Computed properties of Sb3Se4 (R-3m)

The starting structure is a guess, made by putting other elements into another crystal's structure, and relaxing or resizing it with learned potentials.

We optimised the atoms and lattice with plane-wave r2SCAN+D3(BJ) in VASP, keeping the symmetry. We then ran the hybrid HSE06+D3(BJ) (VASP) on the result.

Computing times, on virtual CPUs of a shared Intel Xeon server
Method | k-points | One run
r2SCAN+D3(BJ) (VASP) | 10×10×10 | 2.8 min on 4 CPUs
r2SCAN+rVV10 (VASP) | 10×10×10 | 7.2 min on 2 CPUs
TASK (VASP) | 10×10×10 | 3.5 min on 2 CPUs
MN12-SX (VASP) | 8×8×8 | 27 min on 16 CPUs
HSE06+D3(BJ) (VASP) | 8×8×8 | 25 min on 16 CPUs
One run is the wall time to compute the 7-atom cell from scratch, at fixed geometry with those k-points, plus any analysis of its bands, orbitals and charges, which differs between methods. MN12-SX (VASP) takes its exact exchange from every second k-point along each axis. HSE06+D3(BJ) (VASP) takes its exact exchange from every second k-point along each axis.

HSE06+D3(BJ) tends to make a metal's bands too wide and its moments too large, so a GGA is often nearer to measurement. The density of states is a broadened average over interpolated bands, and can be 20% or more from the value at the Fermi level itself.

Property | r2SCAN+D3(BJ) | HSE06+D3(BJ)
Formation energy (eV/atom) | −0.176 | n/a
Volume per atom (Å³) | 26.95 | n/a
Density of states at E_F (states/eV per atom) | 0.41 | 0.34

It has no band gap in r2SCAN+D3(BJ), and the states at the Fermi level are mainly Sb p and Se p. It has none in MN12-SX or HSE06+D3(BJ) either. Local-orbital vdW-DF in the program SIESTA disagrees on the volume per atom, giving 30.39 Å³.

The crystal is trigonal, R-3m (No. 166, hexagonal axes), with a = 4.197 Å, c = 37.108 Å. Its sites are Se 6c (0, 0, 0.1305), 6c (0, 0, 0.2903); Sb 3a (0, 0, 0), 6c (0, 0, 0.4266).